Relaxed surfaces of Zr5B8SnCd4 (R3m)

Miller indices refer to the conventional cell with roughly a = 3.2 Å, c = 86.3 Å. A slab's termination, or an adsorbate's site, needn't be the most stable one. Unless it was free, the lattice is the bulk crystal's, which may come from another functional.

A (0001) slab (8 B, 4 Cd, 1 Sn and 5 Zr atoms), relaxed in PBEsol with the first 12 atoms held:
18
Lattice="3.1751 0 0 -1.5875 2.7497 0 0 0 40.9126" pbc="T T F"
Cd 0 0 12.217
Cd 0 1.833 14.598
Zr 0 0 17.076
B 1.588 0.917 18.754
B 0 1.833 18.759
Zr 0 0 20.511
B 1.588 0.917 22.261
B 0 1.833 22.261
Zr 0 0 24.012
B 1.588 0.917 25.761
B 0 1.833 25.76
Zr 0 0 27.508
Cd 0 0 7.313
Cd 0 1.833 9.814
B 1.588 0.917 29.26
B 0 1.833 29.255
Zr 0 0 30.939
Sn 0 1.833 33.548

A (0001) slab (8 B, 4 Cd, 1 Sn and 5 Zr atoms), relaxed in PBEsol with the first 14 atoms held:
18
Lattice="3.1751 0 0 -1.5875 2.7497 0 0 0 41.38" pbc="T T F"
Cd 0 0 12.257
Zr 1.588 0.917 14.736
B 0 0 16.419
B 0 1.833 16.413
Zr 1.588 0.917 18.171
B 0 0 19.921
B 0 1.833 19.92
Zr 1.588 0.917 21.671
B 0 0 23.42
B 0 1.833 23.42
Zr 1.588 0.917 25.168
B 0 0 26.918
B 0 1.833 26.927
Zr 1.588 0.917 28.611
Cd 0 0 7.356
Cd 1.588 0.917 9.844
Sn 0 0 31.133
Cd 0 0 34.084

A (1 0 -1 16) slab (40 B, 20 Cd, 5 Sn and 25 Zr atoms), relaxed in PBEsol with the first 37 atoms held:
90
Lattice="3.1751 0 0 0 32.2481 0 0 0 28.7872" pbc="T T F"
Cd 1.588 7.537 12.112
B 0 21.516 12.178
Zr 1.588 23.492 12.198
B 0 25.466 12.22
Cd 0 5.035 12.36
Cd 0 13.024 12.398
Cd 1.588 10.486 12.664
Zr 0 16.065 12.903
B 1.588 17.981 12.954
B 1.588 25.884 13.035
Zr 0 27.857 13.057
B 1.588 29.832 13.077
Sn 0 2.534 13.637
B 0 18.392 13.773
Zr 1.588 20.375 13.79
B 0 22.35 13.811
B 0 30.257 13.89
Zr 1.588 32.173 13.94
Cd 0 8.787 14.561
B 1.588 22.766 14.627
Zr 0 24.742 14.647
B 1.588 26.716 14.668
Cd 1.588 6.286 14.809
Cd 1.588 14.274 14.847
Cd 0 11.737 15.113
Zr 1.588 17.315 15.352
B 0 19.231 15.403
B 0 27.134 15.484
Zr 1.588 29.107 15.506
B 0 31.083 15.526
Sn 1.588 3.785 16.086
B 1.588 19.643 16.222
Zr 0 21.625 16.239
B 1.588 23.6 16.26
B 1.588 31.507 16.339
Zr 0 1.176 16.389
Cd 1.588 10.037 17.01
Cd 0 10.714 7.397
Zr 0 13.812 7.821
Cd 1.588 8.236 7.958
B 1.588 15.474 8.199
B 0 15.928 8.873
Zr 1.588 17.925 8.896
B 0 19.768 9.062
Cd 0 6.206 9.49
B 1.588 20.25 9.696
Zr 0 22.244 9.749
Cd 1.588 11.904 9.785
B 1.588 24.098 9.895
Cd 1.588 3.766 10.128
Cd 0 9.347 10.333
Zr 1.588 14.829 10.47
B 0 16.759 10.491
B 0 24.594 10.528
Zr 1.588 26.573 10.62
B 0 28.459 10.742
Sn 1.588 1.066 10.915
B 1.588 17.167 11.302
Zr 0 19.132 11.388
B 1.588 21.11 11.353
B 1.588 28.945 11.362
Zr 0 30.814 11.482
B 0 24.011 17.085
Zr 1.588 25.985 17.05
B 0 27.944 17.136
Cd 0 15.476 17.265
Cd 0 7.553 17.416
Cd 1.588 13.011 17.8
Zr 0 18.653 17.766
B 1.588 20.515 17.934
B 1.588 28.363 17.943
Zr 0 30.347 17.907
B 1.588 0.07 17.994
B 0 20.99 18.556
Zr 1.588 22.9 18.674
B 0 24.882 18.744
B 0 0.491 18.801
Zr 1.588 2.433 18.834
Sn 0 5.081 18.81
Cd 0 10.983 19.421
B 1.588 25.377 19.37
Zr 0 27.221 19.538
B 1.588 29.218 19.594
Cd 1.588 8.615 20.147
B 0 29.708 20.225
Zr 1.588 31.552 20.393
B 0 1.281 20.45
B 1.588 1.758 21.102
Sn 1.588 6.065 21.434
Zr 0 3.45 21.472

A (1 0 -1 13) slab (40 B, 20 Cd, 5 Sn and 25 Zr atoms), relaxed in PBEsol with the first 46 atoms held:
90
Lattice="3.1751 0 0 -1.5875 31.0943 0 0 0 30.0015" pbc="T T F"
Cd 0 10.103 11.836
Cd 1.588 7.552 11.902
B 1.588 26.111 12.141
Sn 1.588 30.642 12.246
B 0 18.586 12.286
Zr 0 28.018 12.342
Zr 1.588 20.554 12.462
Zr 0 13.095 12.58
B 0 22.521 12.638
B 1.588 15 12.781
B 1.588 22.873 13.485
B 0 15.346 13.63
Cd 1.588 3.196 13.709
Cd 0 5.709 13.659
Zr 0 24.838 13.662
Zr 1.588 17.321 13.803
B 1.588 26.806 13.837
B 0 19.289 13.979
Cd 0 8.606 14.442
Cd 1.588 11.157 14.376
B 0 27.165 14.681
Sn 1.588 0.602 14.786
B 1.588 19.639 14.826
Zr 1.588 29.071 14.882
Zr 0 21.608 15.002
Zr 1.588 14.148 15.119
B 1.588 23.574 15.178
B 0 16.054 15.321
B 0 23.926 16.024
Cd 0 4.249 16.249
Cd 1.588 6.763 16.199
B 1.588 16.4 16.17
Zr 1.588 25.891 16.201
Zr 0 18.375 16.343
B 0 27.86 16.377
B 1.588 20.342 16.519
Cd 0 12.21 16.916
Cd 1.588 9.66 16.982
B 1.588 28.219 17.221
Sn 0 1.655 17.325
B 0 20.693 17.366
Zr 0 30.125 17.422
Zr 1.588 22.662 17.541
Zr 0 15.202 17.659
B 0 24.628 17.718
B 1.588 17.108 17.861
Zr 0 11.332 7.352
B 1.588 12.934 7.835
B 0 13.333 8.548
Zr 1.588 15.296 8.743
Cd 1.588 9.171 8.944
B 0 17.115 9.048
Cd 0 6.737 9.452
B 1.588 17.542 9.72
Zr 0 19.526 9.926
Zr 1.588 12.057 10.04
B 0 13.99 10.235
B 1.588 21.366 10.218
Cd 1.588 4.629 10.878
B 0 21.81 10.889
B 1.588 14.327 11.075
Zr 1.588 23.798 11.145
Cd 0 2.215 11.339
Zr 0 16.28 11.315
B 1.588 18.255 11.432
B 0 25.687 11.43
Cd 0 7.694 18.601
B 0 17.549 18.567
B 1.588 24.963 18.573
Zr 0 26.939 18.692
Cd 1.588 5.235 18.942
Zr 1.588 19.419 18.864
B 1.588 28.894 18.936
B 0 21.408 19.114
Cd 1.588 13.12 19.327
Cd 0 10.596 19.702
B 1.588 21.854 19.786
B 0 29.245 19.775
Zr 0 0.079 19.968
Zr 0 23.693 20.08
Sn 1.588 2.7 20.171
B 1.588 25.678 20.284
B 0 26.114 20.952
Cd 1.588 8.442 21.096
Zr 1.588 27.932 21.267
B 0 29.892 21.479
Cd 0 6.057 21.724
B 1.588 30.309 22.169
Zr 1.588 0.857 22.694
Sn 0 3.455 22.882

A (0 1 -1 17) slab (40 B, 20 Cd, 5 Sn and 25 Zr atoms), relaxed in PBEsol with the first 36 atoms held:
90
Lattice="3.1751 0 0 1.5875 32.6751 0 0 0 28.2559" pbc="T T F"
B 1.588 11.028 11.85
Zr 3.175 13.004 11.879
B 1.588 14.978 11.908
Sn 1.588 23.452 12.334
B 3.175 6.639 12.597
Zr 1.588 8.616 12.627
B 3.175 10.59 12.655
B 3.175 18.49 12.77
Zr 1.588 20.415 12.771
Cd 1.588 1.67 13.029
Cd 1.588 28.852 13.178
Zr 3.175 4.285 13.406
B 1.588 6.197 13.4
B 1.588 14.104 13.519
Zr 3.175 16.077 13.546
Cd 3.175 31.378 13.505
B 1.588 18.06 13.58
Cd 1.588 25.921 13.673
B 3.175 9.717 14.267
Zr 1.588 11.692 14.296
B 3.175 13.667 14.325
Sn 3.175 22.141 14.751
B 1.588 5.328 15.014
Zr 3.175 7.305 15.044
B 1.588 9.279 15.072
B 1.588 17.179 15.187
Zr 3.175 19.103 15.188
Cd 3.175 0.358 15.446
Cd 3.175 27.541 15.595
Zr 1.588 2.974 15.823
B 3.175 4.886 15.817
B 3.175 12.792 15.935
Cd 1.588 30.066 15.922
Zr 1.588 14.766 15.963
B 3.175 16.749 15.997
Cd 3.175 24.609 16.09
Sn 1.588 25.793 7.106
Zr 1.588 22.808 7.699
B 3.175 21.115 8.052
Zr 3.175 18.659 8.721
B 1.588 20.649 8.714
B 1.588 16.806 8.838
Cd 1.588 28.093 8.886
Zr 1.588 14.308 9.459
B 3.175 16.305 9.458
B 3.175 12.448 9.563
Sn 3.175 24.719 9.594
Zr 3.175 9.951 10.221
B 1.588 11.936 10.185
B 1.588 8.04 10.303
B 1.588 19.796 10.329
Zr 3.175 21.757 10.346
Cd 3.175 30.13 10.534
Cd 3.175 2.928 10.649
B 3.175 7.555 10.924
Zr 1.588 5.684 10.989
Cd 1.588 32.632 11
B 3.175 15.407 11.092
B 3.175 19.367 11.134
Zr 1.588 17.388 11.174
Cd 3.175 27.057 11.314
B 1.588 8.427 16.703
Zr 3.175 10.384 16.665
B 1.588 12.356 16.748
B 3.175 4.046 17.446
Zr 1.588 6.01 17.414
Sn 1.588 20.636 17.447
B 3.175 7.987 17.499
Zr 1.588 17.663 17.6
B 3.175 15.808 17.691
Cd 1.588 26.347 17.896
Cd 3.175 31.762 17.967
Zr 3.175 1.687 18.212
B 1.588 3.61 18.242
B 1.588 15.313 18.301
B 1.588 11.438 18.384
Zr 3.175 13.414 18.37
Cd 3.175 28.853 18.414
Cd 1.588 23.265 18.54
B 3.175 10.931 18.997
B 3.175 7.084 19.133
Zr 1.588 9.084 19.122
B 1.588 2.742 19.842
B 1.588 6.583 19.756
Zr 3.175 4.736 19.871
Cd 3.175 25.105 20.247
B 3.175 2.231 20.491
Cd 1.588 30.56 20.506
Zr 1.588 0.557 20.79
Cd 1.588 27.596 20.799

A (1 0 -1 10) slab (32 B, 16 Cd, 4 Sn and 20 Zr atoms), relaxed in PBEsol with the first 28 atoms held:
72
Lattice="3.1751 0 0 0 30.1478 0 0 0 25.2873" pbc="T T F"
Zr 0 18.522 10.823
B 0 24.018 10.993
Cd 1.588 8.563 11.115
B 1.588 20.404 11.184
Cd 0 11.071 11.276
Zr 1.588 25.965 11.334
B 1.588 1.381 11.482
B 0 27.909 11.675
Zr 0 3.264 11.843
Sn 1.588 5.887 11.968
B 0 20.677 12.059
Cd 0 13.892 12.3
Cd 1.588 16.439 12.449
Zr 1.588 22.63 12.398
B 1.588 28.188 12.548
B 0 24.576 12.739
Zr 0 30.132 12.89
B 1.588 1.93 13.231
Zr 1.588 19.358 13.442
B 1.588 24.854 13.612
Cd 0 9.399 13.734
B 0 21.24 13.804
Cd 1.588 11.907 13.896
Zr 0 26.801 13.953
B 0 2.217 14.102
B 1.588 28.745 14.295
Zr 1.588 4.1 14.463
Sn 0 6.723 14.588
Zr 0 28.507 7.745
B 0 23.076 7.823
B 1.588 0.127 8.13
Zr 1.588 17.912 8.139
B 1.588 23.227 8.316
Cd 1.588 10.31 8.542
Cd 0 7.751 8.679
B 0 19.515 8.679
Zr 0 25.216 8.749
B 0 0.499 8.815
Sn 0 4.917 9.061
B 1.588 27.122 9.095
Zr 1.588 2.33 9.214
B 1.588 19.85 9.437
Cd 1.588 13.09 9.602
Cd 0 15.64 9.633
Zr 0 21.781 9.77
B 0 27.394 9.932
B 1.588 23.759 10.114
Zr 1.588 29.287 10.333
B 0 1.094 10.624
B 1.588 21.511 14.669
Cd 0 17.208 14.919
Cd 1.588 14.639 14.965
Zr 0 23.476 14.953
B 0 29.011 15.173
B 1.588 25.371 15.354
Zr 1.588 0.849 15.529
B 0 2.788 15.866
Zr 0 20.279 16.122
B 0 25.641 16.19
B 1.588 22.126 16.463
Zr 1.588 27.556 16.536
B 1.588 3.142 16.612
Cd 1.588 10.137 16.551
Cd 0 12.595 16.627
B 0 29.539 16.975
Zr 0 4.806 17.141
B 0 22.502 17.152
Sn 1.588 7.406 17.347
Cd 0 15.443 17.506
Cd 1.588 18 17.466
Zr 1.588 24.26 17.542
B 1.588 29.696 17.467

A (1 0 -1 13) slab (40 B, 20 Cd, 5 Sn and 25 Zr atoms), relaxed in PBEsol with the first 31 atoms held:
90
Lattice="3.1751 0 0 -1.5875 31.0943 0 0 0 27.5536" pbc="T T F"
Zr 0 21.524 11.529
B 0 30.95 11.588
B 1.588 23.43 11.731
B 0 0.208 12.434
Zr 1.588 2.173 12.611
Cd 0 14.138 12.609
B 0 23.776 12.58
Cd 1.588 11.625 12.659
B 0 4.141 12.787
Zr 1.588 25.751 12.753
B 0 27.718 12.929
Cd 1.588 19.586 13.326
Cd 0 17.035 13.391
B 1.588 4.5 13.63
Sn 1.588 9.031 13.735
Zr 0 6.407 13.832
B 1.588 28.069 13.776
Zr 0 30.037 13.951
B 0 0.909 14.128
Zr 1.588 22.578 14.069
B 0 24.484 14.271
B 1.588 1.261 14.974
Cd 1.588 15.192 15.148
B 1.588 24.83 15.119
Zr 0 3.226 15.151
Cd 0 12.679 15.199
B 1.588 5.195 15.327
Zr 0 26.804 15.292
B 1.588 28.772 15.469
Cd 1.588 18.089 15.931
Cd 0 20.64 15.865
Cd 0 12.053 7.475
Zr 1.588 0.053 7.615
B 0 21.894 7.591
Zr 1.588 23.703 7.66
B 0 1.859 7.837
Cd 1.588 9.536 7.873
B 0 25.559 8.004
Cd 0 14.952 8.134
Cd 1.588 17.5 8.169
Sn 1.588 6.709 8.291
B 1.588 2.287 8.486
Zr 0 4.153 8.717
Zr 1.588 20.591 8.717
B 1.588 25.963 8.677
Zr 0 27.912 8.888
B 1.588 29.884 9.082
B 0 22.463 9.222
B 0 30.236 9.888
Cd 1.588 13.16 10.031
B 1.588 22.752 10.042
Zr 0 1.071 10.12
B 1.588 3.048 10.235
Cd 0 10.632 10.289
Zr 0 24.717 10.264
B 1.588 26.681 10.387
Cd 0 18.606 10.658
Cd 1.588 16.018 10.877
Sn 0 7.885 10.999
B 0 3.418 11.062
B 0 27.039 11.217
Zr 1.588 5.307 11.251
Zr 1.588 28.989 11.418
B 0 5.586 16.158
Zr 1.588 7.508 16.338
B 0 29.111 16.32
Zr 0 -0.002 16.441
Sn 0 10.159 16.477
Zr 0 23.644 16.625
B 1.588 1.951 16.693
B 1.588 25.538 16.782
B 0 2.299 17.532
B 0 25.903 17.578
Zr 1.588 4.327 17.702
Cd 0 16.168 17.812
B 0 6.293 17.858
Zr 1.588 27.856 17.899
Cd 1.588 13.669 17.98
B 0 29.829 18.021
Cd 1.588 21.666 18.371
Cd 0 19.061 18.492
B 1.588 6.705 18.565
B 1.588 30.262 18.684
Zr 1.588 0.93 19.009
Zr 0 8.386 19.018
Sn 1.588 11.019 19.113
Zr 1.588 24.881 19.158
B 0 26.511 19.179
B 0 2.985 19.288
B 1.588 3.184 19.75

A (1 0 -1 10) slab (32 B, 16 Cd, 4 Sn and 20 Zr atoms), relaxed in PBEsol with the first 37 atoms held:
72
Lattice="3.1751 0 0 0 30.1478 0 0 0 28.8818" pbc="T T F"
Zr 0 30.132 11.826
B 1.588 1.93 12.166
Zr 1.588 19.358 12.378
B 1.588 24.854 12.548
Cd 0 9.399 12.669
B 0 21.24 12.739
Cd 1.588 11.907 12.831
Zr 0 26.801 12.889
B 0 2.217 13.037
B 1.588 28.745 13.23
Zr 1.588 4.1 13.398
Sn 0 6.723 13.523
B 1.588 21.513 13.614
Cd 1.588 14.728 13.855
Cd 0 17.275 14.004
Zr 0 23.466 13.953
B 0 29.024 14.103
B 1.588 25.412 14.294
Zr 1.588 0.82 14.445
B 0 2.766 14.786
Zr 0 20.194 14.997
B 0 25.69 15.167
Cd 1.588 10.234 15.289
B 1.588 22.076 15.359
Cd 0 12.743 15.451
Zr 1.588 27.637 15.508
B 1.588 3.053 15.657
B 0 29.581 15.85
Zr 0 4.936 16.018
Sn 1.588 7.559 16.143
B 0 22.349 16.233
Cd 0 15.564 16.475
Cd 1.588 18.111 16.624
Zr 1.588 24.302 16.572
B 1.588 29.86 16.723
B 0 26.248 16.913
Zr 0 1.656 17.065
B 0 19.756 7.831
B 1.588 19.914 8.32
Zr 0 21.92 8.737
B 1.588 23.703 9.215
Zr 0 18.574 9.762
B 0 24.05 9.911
B 1.588 20.457 10.115
Zr 1.588 25.992 10.276
B 0 27.793 10.722
B 0 20.716 10.983
Cd 1.588 16.419 11.273
Cd 0 13.951 11.368
Zr 1.588 22.639 11.386
B 1.588 28.185 11.424
B 0 24.602 11.675
B 1.588 3.584 17.436
Zr 1.588 21.073 17.588
B 1.588 26.622 17.658
Cd 1.588 13.506 17.925
Cd 0 11.042 18.13
Zr 0 28.445 18.113
B 0 3.87 18.3
B 1.588 0.254 18.521
Zr 1.588 5.775 18.632
Sn 0 8.38 19.098
Cd 0 18.907 19.111
B 0 0.635 19.231
Cd 1.588 16.345 19.287
Zr 1.588 2.435 19.684
B 0 4.388 20.044
Cd 0 14.072 20.481
B 1.588 4.753 20.768
Cd 1.588 11.658 20.96
Zr 0 6.338 21.424
Sn 1.588 8.932 21.828

A (0 1 -1 11) slab (40 B, 20 Cd, 5 Sn and 25 Zr atoms), relaxed in PBEsol with the first 51 atoms held:
90
Lattice="3.1751 0 0 1.5875 30.439 0 0 0 31.2039" pbc="T T F"
Zr 3.175 24.401 11.825
B 3.175 29.96 11.834
B 1.588 22.444 12.11
Zr 3.175 4.723 12.689
Cd 3.175 10.302 12.705
B 1.588 29.658 12.699
B 1.588 2.823 12.993
B 3.175 22.135 12.973
Zr 3.175 27.703 12.985
Cd 3.175 17.607 13.326
Zr 1.588 20.249 13.282
B 1.588 25.748 13.27
B 3.175 2.527 13.861
Zr 1.588 0.564 14.143
B 3.175 25.444 14.134
Cd 1.588 12.207 14.345
Cd 3.175 14.753 14.267
Sn 1.588 6.742 14.369
Zr 1.588 23.49 14.42
B 1.588 29.05 14.429
B 3.175 21.533 14.704
Zr 1.588 3.812 15.283
Cd 1.588 9.391 15.299
B 3.175 28.747 15.294
B 3.175 1.912 15.588
B 1.588 21.224 15.567
Zr 1.588 26.793 15.579
Cd 1.588 16.696 15.92
Zr 3.175 19.338 15.877
B 3.175 24.837 15.864
B 1.588 1.616 16.455
B 1.588 24.533 16.729
Zr 1.588 30.092 16.737
Cd 3.175 11.296 16.939
Cd 1.588 13.842 16.861
Sn 3.175 5.831 16.963
Zr 3.175 22.579 17.014
B 3.175 28.139 17.023
B 1.588 20.622 17.299
Zr 3.175 2.901 17.878
Cd 3.175 8.481 17.894
B 1.588 27.836 17.888
B 1.588 1.001 18.182
B 3.175 20.314 18.162
Zr 3.175 25.882 18.174
Cd 3.175 15.785 18.515
Zr 1.588 18.427 18.471
B 1.588 23.927 18.459
B 3.175 0.705 19.05
B 3.175 23.622 19.323
Zr 3.175 29.181 19.332
Zr 3.175 6.134 7.275
B 1.588 4.587 7.917
Sn 1.588 8.389 8.502
B 3.175 4.252 8.666
Zr 1.588 2.305 8.977
B 3.175 0.505 9.387
B 1.588 0.119 10.081
Zr 1.588 5.614 10.063
Cd 1.588 10.756 10.102
B 3.175 3.696 10.385
Zr 1.588 28.592 10.397
B 3.175 26.777 10.792
B 1.588 3.409 11.245
Cd 3.175 13.026 11.372
Sn 3.175 7.712 11.547
B 1.588 26.364 11.488
Zr 3.175 1.473 11.598
Cd 1.588 15.516 11.819
Cd 1.588 10.446 19.438
Sn 1.588 4.866 19.606
Cd 3.175 12.942 19.565
Zr 1.588 21.671 19.56
B 1.588 27.214 19.675
B 3.175 19.736 19.906
B 3.175 26.802 20.369
Cd 1.588 7.501 20.612
B 1.588 19.436 20.76
Zr 1.588 24.981 20.762
Cd 1.588 14.939 21.113
Zr 3.175 17.532 21.059
B 3.175 23.008 21.083
B 1.588 22.615 21.779
Cd 3.175 9.576 21.927
Zr 3.175 20.813 22.189
Cd 1.588 12.059 22.302
B 1.588 18.849 22.473
B 3.175 18.471 23.211
Cd 3.175 14.27 23.621
Zr 1.588 16.9 23.812

A (0 1 -1 14) slab (40 B, 20 Cd, 5 Sn and 25 Zr atoms), relaxed in PBEsol with the first 49 atoms held:
90
Lattice="3.1751 0 0 0 31.4569 0 0 0 30.094" pbc="T T F"
Zr 0 21.186 11.786
B 1.588 19.216 11.91
Cd 1.588 6.782 12.378
B 1.588 11.324 12.399
Sn 0 27.325 12.521
Zr 0 9.419 12.552
B 0 18.843 12.747
Cd 0 1.317 12.948
Zr 1.588 16.872 12.87
B 0 14.9 12.993
Cd 1.588 3.86 13.08
Zr 0 24.33 13.191
B 1.588 22.411 13.337
Cd 0 29.889 13.667
B 1.588 14.526 13.83
Zr 0 12.555 13.953
B 1.588 10.581 14.075
B 0 22.045 14.178
Zr 1.588 20.065 14.297
B 0 18.095 14.421
Cd 0 5.66 14.888
B 0 10.202 14.91
Sn 1.588 26.203 15.032
Zr 1.588 8.297 15.062
B 1.588 17.722 15.258
Zr 0 15.751 15.381
Cd 1.588 0.195 15.458
B 1.588 13.779 15.504
Cd 0 2.738 15.591
Zr 1.588 23.208 15.701
B 0 21.289 15.848
Cd 1.588 28.767 16.177
B 0 13.404 16.34
Zr 1.588 11.433 16.464
B 0 9.46 16.586
B 1.588 20.923 16.688
Zr 0 18.943 16.807
B 1.588 16.973 16.931
Cd 1.588 4.538 17.399
B 1.588 9.081 17.42
Sn 0 25.082 17.542
Zr 0 7.175 17.573
B 0 16.6 17.768
Zr 1.588 14.629 17.891
B 0 12.657 18.014
Cd 0 30.53 17.969
Cd 1.588 1.617 18.101
Zr 0 22.087 18.212
B 1.588 20.168 18.358
Sn 0 29.211 7.075
Zr 0 26.318 7.941
B 1.588 24.662 8.43
Cd 0 0.141 8.694
B 0 24.249 9.123
Zr 1.588 22.264 9.271
B 0 20.419 9.519
Sn 1.588 28.371 9.677
Cd 1.588 2.296 10.139
B 1.588 19.967 10.184
Zr 0 17.977 10.36
B 1.588 16.128 10.605
Cd 0 4.787 10.697
Zr 1.588 25.481 10.668
B 0 23.525 10.797
Cd 1.588 30.823 11.231
B 0 15.662 11.265
Zr 1.588 13.667 11.462
B 1.588 23.157 11.631
B 0 11.757 11.7
Cd 0 27.587 18.846
Zr 0 10.321 18.926
B 1.588 12.298 18.859
B 1.588 8.362 19.11
B 0 19.737 19.064
Zr 1.588 17.83 19.298
B 0 15.839 19.498
Cd 0 3.464 19.884
B 0 7.992 19.937
Zr 1.588 6.068 20.078
B 1.588 15.377 20.157
Zr 0 13.525 20.399
Cd 1.588 29.503 20.386
B 1.588 11.529 20.557
Cd 0 0.513 20.86
B 0 11.079 21.217
Zr 1.588 9.248 21.474
B 0 7.265 21.595
Cd 1.588 2.612 22.339
B 1.588 6.826 22.298
Zr 0 5.208 22.763

A (0 1 -1 14) slab (40 B, 20 Cd, 5 Sn and 25 Zr atoms), relaxed in PBEsol with the first 31 atoms held:
90
Lattice="3.1751 0 0 0 31.4569 0 0 0 27.4293" pbc="T T F"
B 0 0.098 11.561
Cd 0 19.12 12.028
B 0 23.662 12.05
Sn 1.588 8.206 12.172
Zr 1.588 21.757 12.203
B 1.588 31.181 12.398
Zr 0 29.21 12.521
Cd 1.588 13.655 12.598
B 1.588 27.238 12.644
Cd 0 16.198 12.731
Zr 1.588 5.211 12.841
B 0 3.292 12.988
Cd 1.588 10.77 13.317
B 0 26.864 13.48
Zr 1.588 24.893 13.604
B 0 22.919 13.726
B 1.588 2.926 13.828
Zr 0 0.946 13.947
B 1.588 30.433 14.071
Cd 1.588 17.998 14.539
B 1.588 22.54 14.56
Sn 0 7.084 14.682
Zr 0 20.635 14.713
B 0 30.06 14.908
Zr 1.588 28.089 15.032
Cd 0 12.533 15.109
Cd 1.588 15.076 15.241
B 0 26.117 15.154
Zr 0 4.089 15.352
B 1.588 2.17 15.498
Cd 0 9.648 15.828
Zr 1.588 7.161 7.638
Cd 1.588 15.643 7.56
Zr 0 31.366 7.582
B 1.588 29.576 7.775
Cd 0 18.189 7.919
B 0 5.511 8.088
Cd 1.588 12.722 8.264
B 0 29.122 8.424
Zr 1.588 27.151 8.61
B 1.588 5.114 8.798
B 0 25.268 8.849
Zr 0 3.169 8.951
B 1.588 1.184 9.075
Sn 0 9.3 9.084
Cd 1.588 20.265 9.408
B 1.588 24.829 9.497
Zr 0 22.969 9.701
B 0 0.82 9.873
Cd 0 14.665 10.082
B 0 28.342 10.127
Zr 1.588 30.332 10.061
Zr 0 6.356 10.33
Cd 1.588 17.234 10.361
B 1.588 4.411 10.472
Cd 0 11.66 10.78
B 1.588 27.973 10.958
Zr 0 26.029 11.14
B 1.588 24.054 11.225
B 0 4.035 11.292
Zr 1.588 2.058 11.435
B 1.588 25.728 15.977
Zr 0 23.764 16.056
B 1.588 21.807 16.246
B 0 1.803 16.329
Zr 1.588 31.264 16.4
B 0 29.309 16.599
Cd 0 16.903 17.047
B 0 21.44 17.075
Zr 1.588 19.51 17.216
Sn 1.588 5.832 17.433
B 1.588 28.938 17.431
Zr 0 26.914 17.558
Cd 1.588 11.502 17.695
B 1.588 24.936 17.666
Zr 1.588 2.857 17.924
B 0 1 18.018
Cd 0 13.957 18.014
Cd 1.588 8.584 18.116
B 0 24.514 18.351
Zr 1.588 22.688 18.606
B 1.588 0.569 18.669
B 0 20.709 18.737
Zr 0 30.229 18.942
B 1.588 28.189 19.171
B 1.588 20.273 19.435
Cd 1.588 16.064 19.498
B 0 27.979 19.64
Sn 0 4.713 19.935
Zr 0 18.661 19.913

A (0 1 -1 11) slab (40 B, 20 Cd, 5 Sn and 25 Zr atoms), relaxed in PBEsol with the first 31 atoms held:
90
Lattice="3.1751 0 0 1.5875 30.439 0 0 0 27.8484" pbc="T T F"
Cd 3.175 10.32 11.748
Zr 1.588 12.963 11.704
B 1.588 18.462 11.692
B 1.588 25.68 12.283
B 3.175 18.158 12.556
Zr 3.175 23.716 12.565
Cd 3.175 7.466 12.689
Cd 1.588 4.921 12.767
Zr 1.588 16.204 12.842
Sn 3.175 29.895 12.791
B 1.588 21.763 12.851
B 3.175 14.247 13.126
Cd 1.588 2.105 13.721
B 3.175 21.461 13.716
Zr 3.175 26.965 13.705
B 1.588 13.938 13.989
Zr 1.588 19.506 14.001
B 1.588 25.065 14.01
Cd 1.588 9.41 14.342
Zr 3.175 12.052 14.299
B 3.175 17.551 14.286
B 3.175 24.769 14.877
B 1.588 17.247 15.151
Zr 1.588 22.806 15.159
Cd 1.588 6.556 15.283
Cd 3.175 4.01 15.361
Zr 3.175 15.293 15.436
B 3.175 20.853 15.445
Sn 1.588 28.984 15.385
B 1.588 13.336 15.721
Zr 1.588 26.054 16.3
Sn 1.588 0.98 7.259
Cd 1.588 6.509 7.489
Cd 3.175 9.051 7.74
Zr 1.588 17.953 7.748
B 1.588 23.411 7.978
B 3.175 16.159 8.085
Cd 1.588 3.665 8.322
Zr 3.175 28.595 8.353
B 3.175 23.24 8.459
B 1.588 15.785 8.764
Zr 1.588 21.237 8.841
B 1.588 26.968 8.946
Cd 1.588 11.229 9.057
Zr 3.175 13.944 9.123
B 3.175 19.311 9.132
B 3.175 26.626 9.69
Sn 3.175 0.311 9.913
B 1.588 19.023 9.961
Zr 1.588 24.665 9.958
Cd 3.175 5.658 10.062
Cd 1.588 8.241 10.232
B 3.175 22.655 10.239
Zr 3.175 17.117 10.306
B 1.588 15.157 10.545
Cd 3.175 2.888 11.116
B 1.588 22.355 11.094
Zr 1.588 27.928 11.129
B 3.175 14.846 11.391
Zr 3.175 20.403 11.407
B 3.175 26.002 11.418
Cd 3.175 1.264 16.155
B 1.588 20.545 16.278
B 3.175 13.012 16.573
Zr 3.175 18.603 16.585
B 3.175 24.152 16.611
Cd 3.175 8.502 16.921
Zr 1.588 11.11 16.863
B 1.588 16.651 16.905
B 1.588 23.843 17.457
Zr 3.175 21.881 17.692
B 3.175 16.355 17.76
Cd 1.588 3.14 18.005
Zr 1.588 14.351 18.048
B 1.588 19.974 18.024
Cd 3.175 5.607 18.114
B 3.175 12.39 18.288
Sn 3.175 27.864 18.37
Cd 1.588 0.227 18.462
B 3.175 19.684 18.852
Zr 3.175 25.003 18.896
B 1.588 12.025 19.036
Zr 1.588 17.764 19.154
B 1.588 23.183 19.262
Cd 1.588 7.806 19.42
B 3.175 15.768 19.543
Zr 3.175 10.433 19.6
B 3.175 22.795 19.932
B 1.588 15.599 20.029
Zr 1.588 21.006 20.251
